Relaxed structures: amorphous Zr54Si18Sr16Hf12 oxynitride with 32% N

A learned potential made each cell by melting and quenching, and DFT then relaxed it at 0 K.

A cell of the glass, with its volume free (Hf5N20O42Si7Sr6Zr21), relaxed in r2SCAN+rVV10:
101
Lattice="11.0428 0 0 0 11.0428 0 0 0 11.0428" pbc="T T T"
O 10.375 0.263 0.023
N 2.716 4.483 0.141
Zr 0.948 6.69 0.082
O 8.354 9.646 0.082
Hf 8.306 0.801 0.231
Sr 5.381 9.238 0.215
N 8.371 5.508 0.39
N 2.067 1.5 0.637
Zr 10.235 9.374 0.818
O 9.391 2.432 1.217
O 4.667 2.601 1.183
N 10.917 4.836 1.304
N 5.01 6.587 1.321
Sr 6.583 4.093 1.422
O 10.491 7.479 1.368
O 4.167 11.006 1.411
O 7.001 0.921 1.759
Zr 2.603 3.227 1.815
O 1.245 9.365 1.819
N 2.027 6.334 2.149
Hf 9.276 6.034 2.167
O 6.655 9.088 2.207
Zr 2.228 0.125 2.263
Si 3.734 6.208 2.351
O 9.357 10.108 2.487
Si 0.753 5.268 2.699
Zr 5.195 1.278 2.768
O 4.026 4.597 2.912
O 0.453 0.944 3.031
O 8.697 4.248 3.116
Zr 6.224 7.335 3.121
O 3.208 1.656 3.246
Zr 10.059 2.628 3.151
O 8.378 7.347 3.417
Zr 1.685 8.076 3.425
N 1.146 3.799 3.464
Zr 7.596 10.131 3.61
N 3.963 7.307 3.721
N 6.446 5.395 3.84
N 10.837 6.201 3.806
O 2.819 9.836 3.959
O 8.979 1.169 4.063
Si 5.133 4.42 4.21
O 5.72 10.98 4.199
N 5.742 2.805 4.322
Zr 10.494 10.773 4.384
O 0.302 8.876 4.579
O 6.291 8.535 4.786
Zr 7.984 4.694 5.144
Zr 4.522 9.494 5.074
O 8.889 9.523 5.064
O 1.924 6.496 5.191
Zr 9.801 7.576 5.186
O 9.905 3.615 5.332
Si 3.524 6.627 5.264
Hf 0.61 4.708 5.429
N 4.237 5.122 5.495
O 0.109 0.646 5.924
Si 6.096 2.448 6.016
O 8.28 6.43 6.016
O 3.964 7.792 6.317
O 4.567 2.059 6.649
O 10.717 6.009 6.609
Sr 2.271 0.96 6.701
O 1.798 3.599 6.685
N 6.622 4.015 6.66
O 4.182 10.448 6.754
N 7.076 1.432 6.957
Zr 3.771 3.941 7.059
Sr 9.548 1.704 7.211
Sr 6.21 7.053 7.244
O 10.501 8.433 7.253
O 6.605 9.517 7.719
Zr 5.705 0.277 8.012
Zr 10.073 6.659 8.446
N 3.373 5.165 8.544
Sr 3.076 8.778 8.508
Si 10.897 9.497 8.5
O 9.536 10.486 8.457
N 1.174 10.549 8.585
Hf 6.917 3.378 8.711
O 8.708 4.77 8.928
O 2.594 2.096 9.091
N 8.074 7.287 9.102
Hf 8.019 9.381 9.107
O 5.367 2.255 9.253
O 11.004 2.702 9.428
Zr 1.841 4.086 9.424
O 5.067 7.657 9.397
O 4.24 10.775 9.595
N 0.204 5.436 9.651
O 6.96 0.045 9.78
N 6.212 5.011 9.778
N 10.826 8.335 9.818
Si 7.706 5.836 9.895
Zr 0.88 0.997 9.981
O 8.219 2.445 10.01
Zr 4.327 6.05 10.259
O 2.663 7.409 10.52
Zr 3.998 1.435 10.577
Zr 9.814 3.963 10.73

A cell of the glass, with its volume free (Hf5N20O42Si7Sr6Zr21), relaxed in r2SCAN+rVV10:
101
Lattice="11.113 0 0 0 11.113 0 0 0 11.113" pbc="T T T"
Zr 7.691 0.655 0.321
Hf 7.158 4.107 0.274
N 9.6 5.148 0.448
N 7.048 6.28 0.539
O 4.095 6.638 0.527
Zr 4.369 1.161 0.576
Zr 3.527 4.648 0.643
O 9.972 8.049 0.609
O 10.3 10.746 0.647
N 2.168 0.818 0.685
N 8.743 2.502 0.674
Hf 1.155 10.246 0.776
O 1.732 5.597 1.048
O 6.172 2.34 1.067
O 2.354 8.66 1.138
Hf 4.367 8.741 1.22
O 0.319 3.205 1.31
N 4.701 10.659 1.71
N 3.717 2.881 1.826
O 7.715 10.408 1.84
Zr 9.334 9.341 2.009
Zr 9.634 3.847 2.127
Zr 1.768 2.197 2.192
O 7.514 4.31 2.423
Zr 6.682 6.371 2.658
O 5.486 7.951 2.69
O 0.307 9.438 2.747
Sr 1.203 7.031 2.832
Zr 5.843 2.989 3.046
O 5.042 5.04 3.062
O 8.583 7.644 3.079
O 1.182 0.684 3.524
O 10.428 5.223 3.548
Sr 6.193 10.081 3.631
N 7.124 1.442 3.744
O 1.701 3.576 3.818
O 9.763 2.549 3.918
Si 0.158 10.6 3.936
N 9.57 10.846 3.941
Si 8.761 1.27 4.271
O 4.506 2.639 4.613
Hf 3.46 4.603 4.618
O 2.681 6.48 4.716
Hf 9.26 6.516 4.681
N 7.319 6.19 5.04
O 6.724 3.607 5.242
Zr 0.315 3.847 5.321
O 0.581 9.996 5.376
Sr 2.658 1.329 5.478
O 5.113 11.099 5.557
Zr 6.382 1.668 5.804
Si 6.354 5.054 5.865
N 8.439 1.033 6.003
N 4.715 5.365 6.041
O 10.761 5.615 6.065
N 9.439 7.917 6.138
O 2.238 3.981 6.215
O 3.166 9.398 6.248
Zr 9.283 10.015 6.202
O 0.231 2.169 6.388
N 5.429 8.315 6.384
Zr 3.651 7.176 6.519
Si 4.718 9.87 6.616
O 9.069 3.613 7.042
Zr 7.376 7.662 7.054
Zr 1.358 9.942 7.334
N 7.672 9.655 7.404
Zr 9.718 1.703 7.489
O 6.856 5.077 7.47
O 1.553 7.805 7.524
O 2.25 0.473 7.593
O 5.591 2.035 7.676
Zr 10.793 6.906 7.663
N 10.51 10.746 7.657
Si 8.272 4.509 8.117
Sr 4.027 4.007 8.227
N 4.882 10.525 8.152
O 9.086 5.885 8.426
O 4 6.543 8.534
Si 5.106 0.94 8.829
O 9.914 8.22 8.998
N 7.078 7.526 9.115
Zr 6.518 9.626 9.232
O 0.44 6.115 9.42
N 9.117 1.078 9.499
Sr 1.539 1.633 9.508
N 7.994 3.688 9.547
O 3.894 1.71 9.608
O 10.714 3.16 9.611
Zr 9.941 10.16 9.646
O 1.017 9.935 9.864
Sr 2.244 7.56 9.971
Zr 5.513 6.646 10.073
N 6.1 0.536 10.167
Si 9.245 2.642 10.168
O 2.405 3.974 10.233
O 5.017 8.682 10.445
O 5.266 4.523 10.492
Zr 8.873 6.878 10.491
O 8.114 9.825 10.506
Zr 0.426 4.72 10.82

A cell of the glass, with its volume free (Hf4N20O43Si7Sr7Zr22), relaxed in r2SCAN+rVV10:
103
Lattice="11.1518 0 0 0 11.1518 0 0 0 11.1518" pbc="T T T"
O 10.96 0.654 0.109
O 4.995 0.205 0.192
O 6.948 7.789 0.241
N 7.75 10.513 0.261
O 2.206 5.18 0.472
N 4.729 5.498 0.601
N 2.041 10.659 0.559
Zr 6.997 1.246 0.682
Si 7.756 4.843 1.086
Hf 0.223 5.178 1.066
O 11.038 3.066 1.157
O 9.331 5.303 1.312
Zr 1.017 9.004 1.494
Si 3.424 5.159 1.599
Zr 5.515 7.211 1.609
O 7.844 3.294 1.716
O 5.396 9.486 1.746
Sr 8.888 7.976 1.789
Hf 3.549 10.793 1.906
Zr 0.503 1.051 1.978
N 0.238 7.12 2.038
N 6.966 5.821 2.276
O 3.457 6.636 2.322
O 3.475 3.89 2.547
N 6.795 0.824 2.611
N 11.094 10.329 2.715
N 2.598 9.222 2.82
O 2.326 1.003 2.927
Si 6.194 10.433 2.884
O 0.404 4.664 3.116
Sr 5.738 3.094 3.181
Zr 9.621 3.736 3.234
O 10.396 1.924 3.482
O 7.352 9.412 3.457
O 5.518 7.495 3.745
N 4.843 10.588 3.923
Zr 0.436 6.662 3.978
Zr 3.399 7.77 4.087
Sr 8.963 0.029 4.213
N 9.465 6.267 4.283
Sr 2.147 3.514 4.43
O 7.866 3.888 4.444
Zr 7.052 5.897 4.406
Zr 1.337 10.215 4.517
O 2.458 5.995 4.655
O 5.469 4.743 5.024
O 4.599 2.01 5.235
N 1.456 8.276 5.174
Si 4.4 0.339 5.311
Zr 6.227 8.921 5.287
O 10.223 3.858 5.376
O 2.806 0.062 5.637
O 10.927 10.698 5.629
Si 9.935 5.521 5.741
O 6.889 7.174 5.972
O 4.219 8.238 5.96
O 7.969 9.68 6.005
O 8.329 1.363 6.428
N 0.269 6.057 6.402
N 5.395 10.758 6.499
Zr 8.287 3.46 6.588
Zr 4.885 3.6 6.583
Sr 10.863 1.634 6.725
Zr 2.23 6.532 6.742
O 3.112 4.606 6.796
Sr 10.178 8.754 6.877
N 8.905 5.512 7.049
Zr 7.297 10.971 7.491
N 6.598 3.76 7.665
Zr 4.215 9.427 7.76
O 0.749 3.468 7.915
O 3.892 2.464 8.083
Hf 10.674 5.181 8.329
O 3.225 7.668 8.312
Sr 7.087 6.63 8.414
N 9.347 3.327 8.52
O 8.846 10.064 8.53
N 5.985 9.157 8.634
O 1.733 5.725 8.738
Zr 2.475 3.765 8.791
O 10.895 0.887 8.925
O 0.637 9.48 8.907
O 3.332 10.904 8.935
O 10.393 7.18 9.035
N 6.695 1.049 9.097
O 4.409 5.025 9.337
Hf 7.509 3.009 9.424
Zr 4.766 1.282 9.541
Zr 1.501 0.093 9.828
Si 0.112 8.267 9.858
O 1.86 2.191 10.034
Zr 10.693 2.576 10.162
Zr 3.177 6.736 10.162
O 10.994 4.659 10.285
Zr 9.37 10.814 10.272
Si 5.432 4.508 10.605
N 7.168 4.851 10.592
O 8.748 1.856 10.723
O 1.387 7.702 10.716
Zr 6.057 9.467 10.696
N 5.495 2.825 10.768
O 4.332 8.134 10.96
O 10.353 9.019 11.031

A cell of the glass, with its volume free (Hf5N20O42Si7Sr6Zr21), relaxed in r2SCAN+rVV10:
101
Lattice="11.1732 0 0 0 11.1732 0 0 0 11.1732" pbc="T T T"
N 5.067 1.429 0.306
Hf 5.955 3.411 0.322
N 8.753 10.2 0.329
O 9.614 4.624 0.543
Zr 7.078 0.438 0.624
Si 10.359 10.754 0.907
N 6.569 5.514 0.972
O 4.219 7.208 1.05
N 10.271 1.282 1.251
N 7.542 2.415 1.292
N 1.533 3.767 1.251
N 4.194 4.398 1.268
O 8.951 7.074 1.343
Si 5.002 5.851 1.525
Hf 3.592 0.677 1.727
Sr 11.054 5.895 1.959
N 6.661 8.409 2.133
Hf 0.591 2.373 2.33
O 10.524 9.871 2.278
O 4.781 10.405 2.327
O 1.756 0.646 2.407
Zr 8.446 9.385 2.391
Zr 7.456 6.587 2.587
Zr 4.695 8.442 2.664
N 7.484 0.051 2.794
Zr 2.941 4.281 2.938
Hf 8.685 1.912 3.122
O 2.057 6.038 3.186
O 5.263 6.257 3.169
N 10.219 3.383 3.295
O 2.613 8.649 3.282
O 4.519 1.414 3.491
O 1.871 2.753 3.913
Si 2.096 7.381 4.141
O 8.598 8.221 4.095
Sr 0.818 10.384 4.176
Zr 5.873 11.104 4.191
N 8.238 5.709 4.379
O 7.873 2.905 4.623
O 3.967 3.93 4.648
O 0.546 7.517 4.621
O 5.263 9.184 4.593
O 9.669 0.814 4.681
Zr 9.524 4.201 5.06
Zr 3.346 1.973 5.162
Sr 6.149 4.526 5.262
O 3.193 7.056 5.304
Si 8.412 7.132 5.303
O 7.457 10.862 5.835
O 10.058 9.817 5.919
O 2.084 0.617 5.995
O 5.001 0.775 5.996
Si 9.11 11.149 5.967
Zr 4.951 7.804 6.129
O 7.069 7.539 6.229
O 0.09 4.313 6.309
O 1.754 9.195 6.255
Zr 0.017 8.223 6.534
N 9.527 6.906 6.554
Sr 2.503 5.248 6.882
O 3.201 2.889 7.018
O 8.754 4.204 7.049
O 4.93 5.997 7.081
O 9.372 0.707 7.454
Sr 0.662 2.094 7.549
O 6.142 3.715 7.514
N 4.639 9.185 7.489
Zr 2.745 10.364 7.504
Zr 6.118 10.685 7.632
O 0.788 6.828 7.934
Hf 4.759 2.301 8.096
O 6.625 1.351 8.184
Zr 10.508 4.974 8.156
Zr 8.423 7.687 8.169
Zr 8.076 2.802 8.336
O 10.224 8.935 8.45
O 7.739 9.667 8.507
N 4.254 0.406 8.676
O 1.495 0.34 8.832
Zr 5.603 5.236 8.839
O 1.359 4.329 9.01
N 9.997 3.179 9.164
N 2.071 9.048 9.219
O 6.866 6.801 9.301
N 9.639 6.534 9.403
Zr 9.325 10.622 9.424
O 4.603 3.472 9.707
O 3.873 5.916 9.661
Zr 0.473 7.817 9.691
N 7.342 3.991 9.989
Sr 4.404 8.28 10.017
O 8.323 1.17 10.078
Si 1.673 10.483 10.114
Si 4.502 0.229 10.34
O 5.81 10.379 10.426
Zr 2.362 4.813 10.651
N 0.093 10.228 10.729
Zr 8.287 5.818 10.828
O 1.219 6.446 11.016
Zr 9.331 2.766 11.122
N 3.039 10.866 11.101

A cell of the glass, with its volume free (Hf5N20O42Si7Sr6Zr21), relaxed in r2SCAN+rVV10:
101
Lattice="11.0762 0 0 0 11.0762 0 0 0 11.0762" pbc="T T T"
Hf 8.949 7.199 0.007
N 3.195 3.678 0.415
N 1.553 9.762 0.457
O 8.472 5.219 0.623
O 10.742 6.257 0.606
O 2.957 1.086 0.733
O 8.093 1.997 0.665
Hf 6.7 0.467 0.818
Hf 0.92 7.807 0.79
Zr 3.732 10.01 0.753
O 5.36 2.128 0.882
O 10.069 8.735 0.909
N 7.209 7.518 1.089
O 11.023 3.45 1.22
Si 3.806 2.376 1.324
O 2.374 6.534 1.416
O 4.708 8.334 1.469
O 10.311 0.27 1.696
Hf 1.277 0.293 1.949
O 6.004 4.59 1.947
Zr 4.542 6.16 1.872
O 7.84 10.249 1.857
O 5.364 10.808 2.184
Zr 7.63 5.73 2.446
Sr 9.387 2.444 2.603
O 2.971 10.441 2.708
Zr 6.465 8.88 2.765
O 3.769 2.299 2.942
Sr 1.439 4.375 3.022
Hf 9.558 10.034 3.135
O 3.761 4.984 3.268
O 9.499 5.196 3.307
N 5.926 6.933 3.342
O 1.104 1.722 3.415
Zr 5.331 3.623 3.795
N 0.439 10.269 3.835
Zr 4.385 0.37 4.014
N 8.227 8.654 4.094
N 8.842 0.416 4.314
O 5.896 1.756 4.343
O 7.194 4.767 4.325
Si 1.076 0.578 4.683
O 5.636 9.899 4.691
O 9.097 2.91 5.014
Sr 1.676 8.25 5.022
O 1.548 5.839 5.228
Zr 5.89 6.268 5.25
N 2.67 0.301 5.309
Zr 9.355 4.881 5.308
Si 9.436 1.414 5.557
Zr 7.46 10.55 5.639
N 4.927 4.37 5.661
Si 8.642 8.011 5.666
O 9.888 6.929 5.766
O 4.053 7.001 5.758
N 0.054 1.402 5.859
O 2.219 3.156 6.132
Zr 3.124 5.174 6.243
N 7.242 7.323 6.414
N 9.009 9.441 6.525
Si 0.705 2.793 6.709
O 10.872 4.119 6.654
O 5.034 0.993 6.823
O 8.379 1.064 6.765
Sr 6.692 2.948 6.919
O 8.194 4.821 6.935
Sr 4.549 8.96 6.98
Zr 3.096 1.293 7.13
O 1.932 8.364 7.396
Sr 0.322 6.387 7.825
O 6.653 10.254 7.763
O 1.213 2.143 8.138
Zr 7.585 6.179 8.206
N 3.24 5.576 8.408
Zr 8.565 9.778 8.473
N 3.2 10.832 8.54
O 5.556 7.361 8.609
N 6.072 4.815 8.722
Zr 5.331 0.453 8.884
Si 4.803 5.934 8.984
N 3.948 2.313 9.097
Zr 1.944 9.283 9.123
O 10.712 9.456 9.165
O 9.37 6.116 9.303
N 6.643 1.961 9.54
O 9.263 3.034 9.584
O 7.822 8.173 9.571
O 1.025 4.311 9.823
N 8.726 0.23 9.899
O 1.358 7.293 10.008
Si 8.27 1.876 10.076
Zr 2.01 2.394 10.053
Zr 5.25 3.436 10.165
O 3.663 8.658 10.187
Zr 2.532 5.583 10.46
Zr 5.776 8.146 10.592
N 5.642 10.298 10.624
N 4.655 6.022 10.73
O 0.641 1.094 10.763
Zr 10.21 4.359 10.822
Zr 10.456 10.639 10.82

A cell of the glass, with its volume free (Hf5N20O43Si7Sr7Zr21), relaxed in r2SCAN+rVV10:
103
Lattice="11.241 0 0 0 11.241 0 0 0 11.241" pbc="T T T"
O 2.373 2.951 0.254
Zr 5.105 7.493 0.37
O 10.262 4.374 0.615
O 5.403 1.689 0.689
Zr 2.439 4.871 0.748
Si 6.894 2.357 0.79
Hf 8.24 5.055 0.847
Zr 4.875 11.006 0.822
Sr 11.211 8.42 0.861
O 7.786 0.95 1.046
O 6.759 6.498 1.138
N 2.739 0.044 1.232
O 6.222 9.411 1.243
O 9.198 9.825 1.327
Zr 1.297 1.741 1.445
O 10.527 1.611 1.516
O 1.203 6.353 1.542
Zr 8.037 8.193 1.696
N 6.913 3.691 1.832
N 9.338 6.621 2.065
O 1.132 3.605 2.398
O 4.461 7.514 2.381
O 1.584 8.844 2.54
O 3.468 5.113 2.568
Zr 10.967 5.094 2.551
Sr 9.078 0.291 3.029
Zr 5.5 4.666 2.98
O 4.738 10.672 3.066
Zr 2.513 7.028 3.208
Zr 2.584 10.426 3.259
O 1.531 0.972 3.62
N 7.564 8.433 3.643
Zr 5.505 8.72 3.595
N 9.389 4.555 3.728
O 4.853 3.177 4.023
O 1 5.867 4.088
Zr 8.454 6.421 4.197
O 3.336 8.699 4.225
Sr 2.517 3.538 4.396
N 6.41 5.921 4.373
O 10.199 1.757 4.615
O 11.102 9.985 4.849
Sr 5.334 1.108 4.977
O 7.666 0.308 5.127
O 3.397 6.253 5.115
Hf 9.708 3.556 5.411
Zr 0.351 0.63 5.462
O 2.876 10.799 5.492
N 9.74 7.56 5.568
O 5.425 8.388 5.62
O 0.367 3.817 5.847
Si 10.981 8.717 5.904
Zr 5.157 6.166 6.042
Zr 1.07 5.741 6.243
N 1.249 7.919 6.221
O 8.777 5.247 6.342
Hf 3.209 8.547 6.285
Sr 7.698 9.188 6.333
Si 8.348 0.939 6.466
O 8.248 2.547 6.526
O 9.848 0.426 6.796
O 3.796 2.226 6.822
O 5.544 4.325 6.928
Si 9.437 6.619 7.027
Zr 2.98 0.273 7.42
N 1.046 0.89 7.408
O 2.39 5.039 7.44
N 10.67 9.322 7.514
O 5.126 10.776 7.516
O 7.54 0.167 7.673
N 4.219 7.309 7.662
Si 4.759 3.151 7.804
N 10.92 6.149 7.782
N 8.308 7.415 7.99
N 2.68 9.515 8.196
O 5.939 2.03 8.26
Si 6.152 0.422 8.508
Sr 7.637 4.022 8.479
Zr 0.693 8.166 8.478
Hf 10.842 11.133 8.631
Sr 1.783 2.87 9.041
Zr 4.691 9.146 8.988
Zr 3.547 5.729 9.074
N 4.207 3.891 9.176
O 10.364 3.34 9.293
O 3.35 0.773 9.391
Si 8.717 7.321 9.618
N 9.23 0.36 9.816
O 5.755 7.691 9.76
Zr 10.679 5.225 9.876
O 10.441 7.418 9.945
O 0.567 9.633 9.95
O 1.494 5.306 10.042
N 6.111 10.841 9.983
N 8.556 5.713 10.172
N 0.625 1.041 10.492
Zr 2.149 10.868 10.462
O 8.191 8.523 10.594
O 7.842 3.013 10.811
Zr 9.904 1.999 10.875
O 3.908 9.371 10.901
Hf 7.995 10.551 10.942
N 3.806 6.097 11.12
